Relaxed point defects in KLaSiO4 (Pnma)

Each is one defect in a periodic cell, named by the atoms that it adds and removes. Nearby atoms may have rearranged, and its site needn't be the most stable one. Unless it was free, the lattice is the bulk crystal's, which may come from another functional.

K in place of one O atom (K17La16O63Si16, charge +2, atomic moments summing to 0.4 μB), loosely relaxed in r2SCAN:
112
Lattice="0 -6.8995 -11.0107 0 6.8995 -11.0107 11.8872 -6.8995 0" pbc="T T T"
O 4.414 -1.735 -20.667
La 9.312 -5.181 -19.592
K 5.943 -3.485 -19.259
La 2.55 -1.816 -19.235
O 0.273 -1.75 -18.636
O 9.858 -7.29 -18.274
O 7.655 -5.184 -17.877
O 3.848 -2.996 -17.509
O 3.803 -0.425 -17.462
O 6.18 -1.704 -17.173
K 10.372 -5.192 -16.763
Si 4.601 -1.72 -16.766
La 8.469 -1.72 -16.612
La 3.434 -5.185 -16.463
Si 7.327 -5.185 -16.279
K 0.427 -0.503 -16.305
O 5.744 -5.185 -15.934
O 8.113 -6.453 -15.544
O 8.112 -3.917 -15.543
O 4.379 -1.743 -15.164
O 10.313 -8.632 -15.141
O 10.314 -1.733 -15.14
O 2.103 -3.901 -14.782
O 2.238 0.451 -14.721
O 2.232 2.98 -14.723
O 11.735 -5.185 -14.591
Si 1.363 -5.185 -14.033
Si 1.393 1.714 -14.045
K 5.973 -6.908 -13.795
K 5.975 -3.461 -13.796
K 5.994 -0.061 -13.775
La 9.389 -5.185 -13.722
La 2.568 -1.771 -13.662
Si 10.568 -8.633 -13.539
Si 10.568 -1.735 -13.539
O 0.273 -1.713 -13.184
O 0.272 5.141 -13.184
O 9.821 -9.909 -12.791
O 9.826 -7.346 -12.794
O 9.824 -3.023 -12.796
O 9.82 -0.461 -12.789
O 1.64 -5.183 -12.432
O 7.52 -5.185 -12.362
O 1.501 1.715 -12.434
O 3.885 -7.338 -11.978
O 3.889 -3.035 -11.98
O 3.876 -0.475 -11.992
O 3.878 3.9 -11.995
O 6.223 -8.615 -11.672
O 6.224 -1.754 -11.674
Si 4.649 -8.63 -11.259
Si 4.65 -1.743 -11.258
La 8.488 -8.629 -11.093
K 0.06 -3.445 -11.077
La 8.489 -1.741 -11.094
La 3.496 -5.186 -10.956
K 0.006 -0.047 -10.993
La 3.4 1.713 -11.009
K 0.003 3.467 -10.998
Si 7.309 -5.185 -10.754
Si 7.202 1.714 -10.84
O 5.646 1.711 -10.388
O 5.735 -5.186 -10.342
O 7.976 -10.807 -10.109
O 7.98 0.438 -10.11
O 8.085 -6.464 -10.04
O 8.083 -3.906 -10.04
O 4.417 -1.74 -9.656
O 10.33 -8.755 -9.617
O 10.335 -1.627 -9.621
O 2.105 0.441 -9.287
O 2.1 2.991 -9.29
O 2.137 -6.476 -9.186
O 2.136 -3.893 -9.188
O 11.656 -12.086 -8.896
O 11.648 -5.187 -8.903
Si 1.347 -5.185 -8.573
Si 1.35 1.716 -8.543
K 5.971 -6.919 -8.266
La 9.38 -5.186 -8.331
K 5.97 -3.456 -8.264
La 2.548 -1.655 -8.226
K 5.948 0.009 -8.248
Si 10.576 -8.692 -8.017
Si 10.576 -1.682 -8.019
O 0.275 -1.716 -7.628
O 9.866 -9.983 -7.253
O 9.778 -7.408 -7.324
O 9.782 -2.965 -7.324
O 7.525 -5.186 -6.857
O 1.614 1.718 -6.944
O 3.803 -3.045 -6.453
O 3.846 -0.475 -6.498
O 6.179 -1.767 -6.163
Si 4.6 -1.751 -5.755
K 11.813 -6.793 -5.564
K 11.808 -3.577 -5.562
La 8.467 -1.752 -5.604
La 3.605 -5.185 -5.352
Si 7.348 -5.186 -5.252
K 0.415 -2.971 -5.303
O 5.766 -5.186 -4.807
O 8.103 -6.468 -4.534
O 8.105 -3.904 -4.536
O 4.379 -1.729 -4.153
O 2.106 0.431 -3.769
O 11.66 -5.186 -3.381
La 9.389 -5.186 -2.803
K 5.996 -3.408 -2.767
La 2.57 -1.701 -2.652
O 7.46 -5.184 -1.42
K 0.062 -0.029 -0.065

K in place of one La atom (K17La15O64Si16, charge -2), loosely relaxed in r2SCAN:
112
Lattice="0 -6.8995 -11.0107 0 6.8995 -11.0107 11.8872 -6.8995 0" pbc="T T T"
O 4.343 -1.839 -20.72
La 9.379 -5.176 -19.327
K 5.949 -3.449 -19.278
La 2.515 -1.709 -19.214
O 0.226 -1.74 -18.594
O 9.78 -7.334 -18.253
O 7.488 -5.174 -17.839
O 1.506 1.724 -17.793
O 3.872 -3.023 -17.507
O 3.855 -0.453 -17.477
O 6.204 -1.716 -17.215
Si 4.629 -1.741 -16.78
La 8.452 -1.727 -16.578
K 0.019 -0.036 -16.484
La 3.408 -5.176 -16.432
Si 7.257 -5.175 -16.236
O 5.684 -5.177 -15.818
O 8.027 -6.459 -15.518
O 8.025 -3.891 -15.516
O 4.431 -1.766 -15.174
O 10.313 -8.642 -15.114
O 10.314 -1.712 -15.113
O 2.026 -3.896 -14.812
O 2.118 0.448 -14.728
O 2.118 3.004 -14.727
O 11.658 -5.173 -14.431
Si 1.213 -5.176 -14.102
Si 1.349 1.726 -14.003
La 9.391 -5.175 -13.847
K 5.969 -0.01 -13.78
La 2.536 -1.763 -13.709
K 5.905 -6.836 -13.646
K 5.9 -3.519 -13.644
Si 10.561 -8.635 -13.512
Si 10.563 -1.717 -13.511
O 0.247 -1.707 -13.108
O 0.25 5.158 -13.109
O 9.811 -9.92 -12.778
O 9.786 -7.355 -12.798
O 9.791 -2.997 -12.795
O 9.811 -0.433 -12.779
O 1.241 -5.176 -12.52
O 7.623 -5.173 -12.369
O 1.533 1.726 -12.396
O 3.836 -7.517 -12.103
O 3.834 -2.833 -12.096
O 3.92 -0.305 -12.049
O 3.918 3.757 -12.049
O 6.214 -8.68 -11.636
O 6.213 -1.675 -11.636
Si 4.605 -8.719 -11.31
Si 4.605 -1.628 -11.309
La 8.487 -8.645 -11.079
La 8.486 -1.709 -11.081
K 0.13 -6.907 -10.961
K 11.847 -6.897 -11
K 3.399 -5.178 -10.989
K 11.85 -3.451 -11.001
K 0.132 -3.441 -10.961
La 3.431 1.724 -10.934
Si 7.393 -5.176 -10.758
Si 7.287 1.723 -10.744
O 5.872 -5.179 -10.313
O 5.716 1.724 -10.321
O 8.208 -6.46 -10.061
O 8.202 -3.89 -10.057
O 8.052 -10.796 -10.014
O 8.053 0.443 -10.014
O 4.341 -1.61 -9.708
O 10.323 -8.683 -9.594
O 10.324 -1.672 -9.595
O 2.051 0.439 -9.261
O 2.051 3.01 -9.261
O 2.022 -6.509 -9.043
O 2.024 -3.841 -9.043
O 11.616 -5.175 -8.885
O 11.617 -12.074 -8.837
Si 1.321 1.725 -8.523
K 5.871 -6.898 -8.372
Si 1.32 -5.174 -8.407
K 5.868 -3.455 -8.375
La 9.359 -5.175 -8.294
K 5.95 -0.001 -8.266
La 2.512 -1.742 -8.201
Si 10.542 -8.647 -7.992
Si 10.542 -1.704 -7.993
O 0.226 -1.709 -7.583
O 9.753 -7.368 -7.285
O 9.754 -2.983 -7.284
O 9.783 -9.918 -7.239
O 7.464 -5.175 -6.865
O 1.581 1.723 -6.925
O 3.855 -3 -6.468
O 3.871 -0.429 -6.496
O 6.204 -1.735 -6.207
Si 4.63 -1.712 -5.771
K 11.881 -6.916 -5.573
K 11.882 -3.435 -5.574
La 8.45 -1.725 -5.567
K 0.022 -3.412 -5.474
La 3.411 -5.175 -5.438
Si 7.261 -5.175 -5.26
O 5.691 -5.177 -4.828
O 8.039 -6.453 -4.537
O 8.037 -3.898 -4.536
O 4.432 -1.688 -4.166
O 2.028 0.444 -3.802
O 11.553 -5.177 -3.661
La 9.398 -5.177 -2.827
K 5.967 -3.445 -2.769
La 2.537 -1.684 -2.7
O 7.524 -5.177 -1.335

K in place of one La atom (K17La15O64Si16, charge -1, atomic moments summing to 0.9 μB), loosely relaxed in r2SCAN:
112
Lattice="0 -6.8995 -11.0107 0 6.8995 -11.0107 11.8872 -6.8995 0" pbc="T T T"
O 4.337 -1.809 -20.715
La 9.363 -5.176 -19.327
K 5.95 -3.445 -19.281
La 2.521 -1.729 -19.208
O 0.232 -1.731 -18.607
O 9.785 -7.332 -18.258
O 7.488 -5.174 -17.841
O 1.496 1.724 -17.799
O 3.868 -3.018 -17.505
O 3.848 -0.451 -17.482
O 6.201 -1.714 -17.211
Si 4.627 -1.734 -16.778
La 8.454 -1.729 -16.577
K 0.013 -0.037 -16.482
La 3.427 -5.176 -16.442
Si 7.264 -5.175 -16.237
O 5.689 -5.176 -15.82
O 8.034 -6.457 -15.517
O 8.032 -3.893 -15.516
O 4.42 -1.757 -15.175
O 10.317 -8.648 -15.113
O 10.317 -1.705 -15.113
O 2.046 -3.893 -14.798
O 2.116 0.445 -14.728
O 2.115 3.004 -14.728
O 11.657 -5.175 -14.431
Si 1.236 -5.175 -14.118
Si 1.347 1.725 -14.004
La 9.398 -5.175 -13.848
K 5.965 -0.008 -13.778
K 5.91 -6.858 -13.677
K 5.91 -3.495 -13.676
La 2.539 -1.742 -13.702
Si 10.564 -8.638 -13.511
Si 10.564 -1.713 -13.512
O 0.252 -1.714 -13.107
O 0.252 5.165 -13.109
O 9.819 -9.928 -12.777
O 9.785 -7.359 -12.797
O 9.788 -2.993 -12.796
O 9.817 -0.424 -12.779
O 1.234 -5.175 -12.522
O 7.584 -5.175 -12.368
O 1.534 1.725 -12.399
O 3.838 -7.498 -12.102
O 3.837 -2.852 -12.1
O 3.911 -0.326 -12.038
O 3.911 3.776 -12.037
O 6.21 -8.663 -11.633
O 6.209 -1.689 -11.632
Si 4.604 -8.702 -11.305
Si 4.603 -1.647 -11.304
La 8.484 -8.658 -11.087
La 8.484 -1.695 -11.087
K 0.111 -6.924 -10.954
K 11.849 -6.894 -11.002
K 3.399 -5.177 -11.002
K 11.851 -3.456 -11.002
K 0.114 -3.426 -10.954
La 3.431 1.724 -10.938
Si 7.409 -5.176 -10.759
Si 7.285 1.724 -10.746
O 5.87 -5.179 -10.313
O 5.714 1.724 -10.327
O 8.188 -6.462 -10.052
O 8.185 -3.89 -10.051
O 8.051 -10.795 -10.017
O 8.052 0.444 -10.018
O 4.334 -1.639 -9.704
O 10.321 -8.677 -9.599
O 10.321 -1.677 -9.599
O 2.055 0.44 -9.252
O 2.055 3.009 -9.252
O 2.024 -6.497 -9.055
O 2.024 -3.852 -9.054
O 11.617 -12.074 -8.851
O 11.619 -5.175 -8.876
Si 1.322 1.724 -8.515
Si 1.308 -5.175 -8.406
K 5.879 -3.445 -8.35
K 5.88 -6.906 -8.348
La 9.365 -5.176 -8.283
K 5.951 -0.005 -8.269
La 2.521 -1.722 -8.196
Si 10.543 -8.648 -7.998
Si 10.543 -1.703 -7.997
O 0.232 -1.719 -7.596
O 9.764 -7.368 -7.285
O 9.766 -2.985 -7.284
O 9.787 -9.92 -7.247
O 7.466 -5.175 -6.87
O 1.585 1.724 -6.917
O 3.849 -3.001 -6.473
O 3.867 -0.434 -6.495
O 6.201 -1.737 -6.202
Si 4.627 -1.718 -5.769
K 11.884 -6.922 -5.572
K 11.885 -3.429 -5.574
La 8.453 -1.724 -5.566
K 0.016 -3.413 -5.471
La 3.412 -5.175 -5.433
Si 7.263 -5.175 -5.264
O 5.692 -5.177 -4.836
O 8.04 -6.451 -4.539
O 8.038 -3.899 -4.537
O 4.42 -1.695 -4.165
O 2.047 0.442 -3.787
O 11.572 -5.176 -3.636
La 9.369 -5.176 -2.826
K 5.962 -3.445 -2.768
La 2.54 -1.71 -2.692
O 7.522 -5.175 -1.338

La in place of one O atom (K16La17O63Si16, charge +1, atomic moments summing to 1.1 μB), loosely relaxed in r2SCAN:
112
Lattice="0 -6.8995 -11.0107 0 6.8995 -11.0107 11.8872 -6.8995 0" pbc="T T T"
La 9.363 -5.187 -19.329
La 2.438 -1.736 -19.295
K 5.777 -3.575 -19.237
O 0.179 -1.753 -18.632
O 9.769 -7.321 -18.23
O 7.523 -5.171 -17.857
O 4.011 -0.32 -17.688
O 3.746 -2.913 -17.495
O 6.173 -1.82 -17.129
Si 4.58 -1.635 -16.834
K 11.8 -3.552 -16.557
La 8.457 -1.776 -16.56
K 0.051 0.028 -16.558
La 3.384 -5.165 -16.439
Si 7.27 -5.178 -16.258
O 5.671 -5.198 -15.913
O 8.027 -6.445 -15.503
O 8.004 -3.905 -15.494
O 10.332 -1.749 -15.159
O 4.271 -1.505 -15.247
O 10.399 -8.67 -15.133
O 2.088 -3.892 -14.757
O 1.99 0.501 -14.636
O 1.843 3.055 -14.581
O 11.471 -5.245 -14.376
Si 1.31 -5.177 -14.047
K 5.916 -7.055 -13.937
K 5.871 -3.387 -13.873
Si 1.132 1.72 -13.902
K 6.008 -0.027 -13.757
La 9.239 -5.19 -13.728
La 2.487 -1.695 -13.706
Si 10.514 -1.73 -13.552
Si 10.578 -8.655 -13.523
O 0.181 5.219 -13.094
O 0.246 -1.721 -13.044
O 9.713 -0.439 -12.877
O 9.821 -9.961 -12.824
O 9.736 -7.403 -12.834
O 9.74 -2.998 -12.82
O 1.488 -5.167 -12.438
O 7.215 -5.195 -12.345
O 1.387 1.715 -12.308
O 3.989 -7.322 -12.122
O 3.854 -2.985 -12.028
O 3.844 -0.43 -12.012
O 3.867 3.91 -11.938
O 6.183 -1.732 -11.657
O 6.225 -8.641 -11.61
Si 4.632 -8.585 -11.257
Si 4.601 -1.706 -11.273
La 8.491 -8.72 -11.15
La 3.483 -5.2 -11.206
La 8.458 -1.667 -11.147
K 11.777 -13.713 -11.024
K 11.757 -6.893 -10.957
La 3.363 1.722 -10.978
K 0.072 -3.46 -10.925
K 11.867 -3.341 -10.917
Si 7.286 -5.182 -10.728
Si 7.242 1.713 -10.729
O 5.644 1.717 -10.393
O 8.191 -6.448 -10.153
O 8.164 -3.903 -10.144
O 7.975 -10.805 -9.968
O 5.809 -5.175 -9.979
O 7.962 0.427 -9.967
O 4.399 -8.43 -9.653
O 4.375 -1.723 -9.667
O 10.264 -8.726 -9.62
O 10.224 -1.608 -9.602
O 2.277 -4.033 -9.226
O 2.071 0.386 -9.249
O 2.135 2.94 -9.207
O 11.634 -5.178 -8.845
O 11.737 -12.073 -8.698
Si 1.343 1.672 -8.497
K 6.624 -7.524 -8.426
Si 1.467 -5.322 -8.432
K 6.532 -2.873 -8.388
La 9.363 -5.176 -8.333
La 2.494 -1.767 -8.224
K 5.79 0.133 -8.172
Si 10.505 -8.667 -8.022
La 4.333 -5.267 -8.007
Si 10.484 -1.692 -8.01
O 0.207 -1.764 -7.652
O 9.743 -9.926 -7.26
O 9.719 -7.369 -7.342
O 9.669 -2.98 -7.341
O 7.25 -5.198 -6.965
O 1.592 1.653 -6.897
O 1.852 -5.027 -6.816
O 4.128 -3.138 -6.787
O 3.727 -0.605 -6.397
O 6.187 -1.613 -5.999
Si 4.598 -1.877 -5.797
K 11.871 -3.496 -5.586
La 8.502 -1.684 -5.509
K 0.038 -0.082 -5.533
Si 7.221 -5.185 -5.327
La 3.418 -4.95 -4.993
O 5.695 -5.173 -4.751
O 8.046 -3.91 -4.653
O 8.037 -6.46 -4.65
O 4.172 -2.248 -4.27
O 2.126 0.444 -3.72
O 11.633 -5.205 -3.493
La 9.366 -5.185 -2.902
K 6.014 -3.461 -2.685
La 2.429 -1.715 -2.582
O 7.56 -5.181 -1.313

La in place of one O atom (K16La17O63Si16, charge +3), relaxed in r2SCAN:
112
Lattice="0 -6.8995 -11.0107 0 6.8995 -11.0107 11.8872 -6.8995 0" pbc="T T T"
La 9.329 -5.156 -19.316
K 5.921 -3.472 -19.228
La 2.535 -1.663 -19.227
O 0.293 -1.733 -18.613
O 9.874 -7.306 -18.33
O 7.454 -5.451 -17.695
O 3.846 -2.978 -17.516
O 3.884 -0.424 -17.51
O 6.198 -1.774 -17.106
Si 4.606 -1.713 -16.758
La 8.475 -1.748 -16.583
La 3.34 -5.066 -16.476
K 11.864 -3.485 -16.51
K 0.083 -0.032 -16.477
Si 7.222 -5.289 -16.105
O 5.647 -5.159 -15.586
O 8.104 -4.037 -15.504
O 7.744 -6.611 -15.209
O 4.351 -1.695 -15.16
O 10.174 -8.485 -15.082
O 10.287 -1.777 -15.087
O 2.075 -3.842 -14.747
O 2.175 0.498 -14.734
O 2.175 3.05 -14.701
O 11.695 -5.153 -14.373
K 7.424 -9.302 -13.987
Si 1.377 -5.119 -13.966
Si 1.394 1.757 -13.992
La 9.422 -5.192 -13.759
K 6.124 -3.163 -13.775
K 6.05 -0.049 -13.78
La 2.529 -1.684 -13.675
La 5.697 -6.637 -13.642
Si 10.525 -8.583 -13.494
Si 10.489 -1.753 -13.485
O 0.228 -1.695 -13.175
O 0.187 5.196 -13.083
O 9.763 -9.883 -12.8
O 9.704 -0.473 -12.784
O 9.783 -7.329 -12.684
O 9.75 -3.039 -12.742
O 7.321 -5.351 -12.435
O 1.641 -5.076 -12.364
O 1.637 1.752 -12.391
O 3.896 -7.152 -12.071
O 3.913 -2.986 -12.003
O 6.074 -8.519 -11.939
O 3.816 -0.41 -11.929
O 3.603 4.094 -11.865
O 6.185 -1.624 -11.57
Si 4.552 -8.493 -11.289
Si 4.597 -1.687 -11.217
K 11.838 -13.684 -11.05
K 11.856 -10.31 -11.009
La 8.487 -8.555 -10.95
La 8.457 -1.714 -11.009
K 0.08 -0.018 -10.992
K 0.04 3.478 -10.987
Si 7.018 -5.198 -10.768
La 3.371 -5.007 -10.849
La 3.354 1.726 -10.81
Si 7.255 1.836 -10.806
O 5.659 1.824 -10.441
O 7.94 -3.922 -10.152
O 8.028 0.552 -10.094
O 7.978 -10.699 -10.002
O 7.892 -6.468 -10.041
O 4.476 -8.439 -9.688
O 10.396 -1.646 -9.665
O 10.345 -8.571 -9.586
O 4.309 -1.774 -9.619
O 2.06 -6.388 -9.258
O 2.059 -3.828 -9.184
O 2.103 0.462 -9.122
O 2.094 3.02 -9.137
O 11.597 -12.02 -8.867
O 11.623 -5.17 -8.921
Si 1.293 -5.132 -8.484
La 9.328 -5.179 -8.409
Si 1.287 1.745 -8.437
K 5.895 -0.001 -8.336
K 5.995 -6.927 -8.163
K 5.931 -3.441 -8.18
La 2.511 -1.691 -8.056
Si 10.624 -1.697 -8.068
Si 10.55 -8.601 -7.974
O 0.233 -1.713 -7.54
O 9.784 -2.962 -7.402
O 9.758 -9.899 -7.294
O 9.762 -7.332 -7.262
O 1.585 -5.16 -6.89
O 7.516 -5.211 -6.917
O 1.461 1.737 -6.828
O 3.912 -0.36 -6.349
O 3.84 -2.91 -6.249
O 6.238 -1.707 -6.146
La 8.524 -1.64 -5.772
Si 4.692 -1.633 -5.637
La 3.459 -5.183 -5.466
K 11.823 -6.884 -5.445
K 11.752 -3.446 -5.448
Si 7.361 -5.173 -5.305
O 5.791 -5.078 -4.845
O 8.29 -3.938 -4.713
O 8.059 -6.479 -4.544
O 4.648 -1.532 -3.979
O 2.179 0.499 -3.657
O 11.677 -5.199 -3.306
La 9.399 -5.23 -2.834
La 2.385 -1.694 -2.679
K 5.085 -4.088 -2.501
O 7.474 -4.97 -1.408

La in place of one O atom (K16La17O63Si16, charge +5), loosely relaxed in r2SCAN:
112
Lattice="0 -6.8995 -11.0107 0 6.8995 -11.0107 11.8872 -6.8995 0" pbc="T T T"
La 9.286 -5.322 -19.385
K 5.782 -3.725 -19.089
La 2.434 -1.884 -19.12
O 0.204 -1.757 -18.649
O 9.754 -7.407 -18.243
O 7.543 -5.275 -17.849
O 3.885 -0.261 -17.66
O 3.78 -2.858 -17.459
O 6.165 -1.63 -17.252
Si 4.596 -1.545 -16.82
K 11.87 -6.832 -16.574
La 8.481 -1.756 -16.616
La 3.417 -5.154 -16.415
Si 7.301 -5.184 -16.253
K 11.485 -3.546 -16.218
O 5.691 -5.164 -15.937
O 8.044 -3.871 -15.56
O 8.026 -6.429 -15.439
O 10.399 -8.633 -15.155
O 4.32 -1.458 -15.236
O 2.142 -3.884 -14.728
O 1.971 0.537 -14.663
O 1.733 3.052 -14.495
O 11.408 -5.319 -14.26
Si 1.378 -5.17 -14.008
K 5.91 -7.019 -13.907
K 5.92 -3.349 -13.916
K 5.978 0.068 -13.79
Si 1.072 1.667 -13.837
La 9.176 -5.197 -13.651
La 2.495 -1.667 -13.723
Si 10.575 -8.632 -13.549
Si 10.503 -1.622 -13.512
O 0.251 -1.71 -13.092
O 0.19 5.283 -13.087
O 9.813 -9.957 -12.878
O 9.745 -2.938 -12.856
O 9.715 -7.419 -12.815
O 9.752 -0.361 -12.739
O 1.662 -5.205 -12.402
O 7.14 -5.227 -12.254
O 1.384 1.621 -12.263
O 3.893 -7.179 -12.18
O 3.916 -3.009 -12.041
O 3.853 -0.448 -12.015
O 3.691 4.056 -11.895
O 6.237 -1.712 -11.787
O 6.08 -8.577 -11.438
Si 4.469 -8.431 -11.257
Si 4.684 -1.703 -11.343
La 8.476 -8.807 -11.204
K 0.004 -3.56 -11.169
La 8.474 -1.696 -11.155
La 3.555 -5.071 -11.115
K 11.85 -13.711 -10.968
K 11.752 -6.974 -10.951
K 11.816 -3.412 -10.998
La 3.37 1.737 -11.021
Si 7.193 1.736 -10.758
Si 7.319 -5.24 -10.649
O 5.598 1.732 -10.405
O 8.22 -6.523 -10.102
O 8.225 -3.978 -10.096
O 7.901 0.414 -10.041
O 7.905 -10.805 -9.94
O 5.845 -5.237 -9.826
O 10.302 -8.91 -9.698
O 4.012 -8.085 -9.713
O 4.529 -1.761 -9.72
O 10.271 -1.627 -9.617
O 2.24 -4.09 -9.186
O 2.115 0.391 -9.229
O 2.194 2.966 -9.214
O 11.704 -5.158 -8.921
O 11.662 -12.044 -8.794
K 6.516 -7.895 -8.796
Si 1.387 1.697 -8.51
K 6.775 -2.706 -8.39
La 2.729 -1.693 -8.351
La 9.502 -5.29 -8.349
Si 0.959 -4.283 -8.154
K 5.803 0.13 -8.171
Si 10.592 -8.98 -8.121
Si 10.495 -1.762 -8.022
O 0.348 -2.64 -7.945
La 5.035 -5.334 -7.589
O 10.231 -7.567 -7.367
O 9.723 -3.074 -7.361
O 9.708 -10.075 -7.289
O 7.333 -5.234 -7.005
O 4.241 -3.202 -6.891
O 1.624 1.71 -6.91
O 1.518 -4.727 -6.698
O 3.735 -0.678 -6.427
O 6.187 -1.643 -5.911
Si 4.611 -1.945 -5.825
K 11.861 -3.503 -5.509
La 8.523 -1.661 -5.481
K 0.149 -0.096 -5.481
Si 7.232 -5.181 -5.343
O 5.603 -5.179 -5.084
La 3.18 -4.802 -5.005
O 7.988 -6.462 -4.663
O 7.977 -3.907 -4.642
O 4.037 -2.421 -4.372
O 10.259 -8.428 -4.1
O 2.162 0.464 -3.747
O 11.683 -5.197 -3.363
La 9.364 -5.196 -2.893
K 5.955 -3.402 -2.691
La 2.401 -1.665 -2.66
O 7.519 -5.07 -1.339

La in place of one O atom (K16La17O63Si16, charge -1), loosely relaxed in r2SCAN:
112
Lattice="0 -6.8995 -11.0107 0 6.8995 -11.0107 11.8872 -6.8995 0" pbc="T T T"
La 9.439 -5.134 -19.462
La 2.61 -1.887 -19.361
K 6.055 -3.455 -19.27
O 0.261 -1.614 -18.633
O 9.67 -7.409 -18.456
O 7.609 -5.146 -17.857
O 3.938 -3.08 -17.575
O 3.951 -0.502 -17.568
La 1.628 0.266 -17.376
O 6.247 -1.768 -17.143
Si 4.649 -1.786 -16.814
La 8.504 -1.759 -16.589
La 3.437 -5.182 -16.477
K 10.722 -6.174 -16.42
K 0.103 -3.237 -16.422
Si 7.322 -5.181 -16.266
O 5.734 -5.206 -15.897
O 8.103 -6.457 -15.546
O 8.053 -3.902 -15.486
O 10.24 -8.48 -15.151
O 4.355 -1.773 -15.22
O 10.301 -1.672 -15.087
O 2.181 -3.952 -14.701
O 2.016 0.429 -14.722
O 2.145 3.045 -14.541
O 11.611 -5.033 -14.258
Si 1.382 -5.234 -14.024
Si 1.324 1.731 -13.96
K 5.966 -6.886 -13.778
K 5.852 -3.508 -13.774
K 5.986 -0.069 -13.815
La 9.304 -5.11 -13.709
La 2.5 -1.711 -13.735
Si 10.509 -8.545 -13.56
Si 10.548 -1.705 -13.491
O 0.211 -1.699 -13.216
O 0.245 5.113 -13.133
O 9.734 -9.833 -12.856
O 9.74 -2.962 -12.762
O 9.803 -7.28 -12.748
O 9.835 -0.42 -12.732
O 1.65 -5.355 -12.434
O 1.578 1.585 -12.361
O 7.491 1.684 -12.389
O 7.444 -5.146 -12.316
O 3.814 -3.074 -11.982
O 3.868 -0.508 -12.008
O 3.889 -7.339 -11.95
O 3.887 3.894 -11.941
O 6.248 -8.62 -11.75
O 6.185 -1.798 -11.68
Si 4.69 -8.62 -11.271
K 0.028 -3.47 -11.307
Si 4.601 -1.804 -11.271
La 8.485 -8.606 -11.075
K 11.847 -3.604 -11.106
La 8.452 -1.723 -11.048
K 0.088 -0.153 -10.973
La 3.454 1.657 -10.982
K 0.115 6.679 -11.017
La 3.361 -5.197 -10.805
Si 7.274 1.709 -10.785
Si 7.232 -5.166 -10.708
O 5.707 1.719 -10.351
O 5.665 -5.179 -10.283
O 8.045 -10.797 -10.089
O 8.028 0.433 -10.05
O 8.03 -6.449 -10.024
O 8.008 -3.887 -9.991
O 4.56 -8.598 -9.659
O 4.384 -1.798 -9.661
O 10.337 -8.696 -9.608
O 10.358 -1.907 -9.638
O 11.447 -12.068 -9.521
O 1.857 -3.84 -9.394
O 2.06 2.923 -9.359
O 2.159 0.374 -9.202
O 1.953 -6.44 -9.108
O 11.662 -5.289 -8.952
Si 0.966 -5.074 -8.613
Si 1.353 1.658 -8.545
La 9.409 -5.157 -8.358
K 5.956 0.007 -8.253
K 5.98 -6.848 -8.168
K 5.909 -3.484 -8.193
La 2.504 -1.848 -8.19
Si 10.567 -8.626 -8.005
Si 10.578 -1.761 -8.037
O 0.247 -1.613 -7.583
O 9.733 -7.358 -7.329
O 9.864 -9.92 -7.241
O 9.909 -3.053 -7.234
O 1.576 1.804 -6.947
O 7.613 -5.094 -6.839
O 3.863 -0.402 -6.493
O 3.856 -2.948 -6.449
O 6.192 -1.693 -6.138
Si 4.609 -1.665 -5.739
K 11.773 -6.722 -5.564
La 8.453 -1.785 -5.639
K 0.205 -3.179 -5.36
La 3.583 -5.066 -5.264
Si 7.415 -5.151 -5.235
O 5.854 -5.129 -4.808
O 8.165 -6.449 -4.543
O 8.173 -3.88 -4.495
O 4.386 -1.683 -4.133
O 2.043 0.387 -3.834
O 11.677 -5.117 -3.358
La 9.412 -5.175 -2.77
K 5.99 -3.441 -2.754
La 2.544 -1.683 -2.628
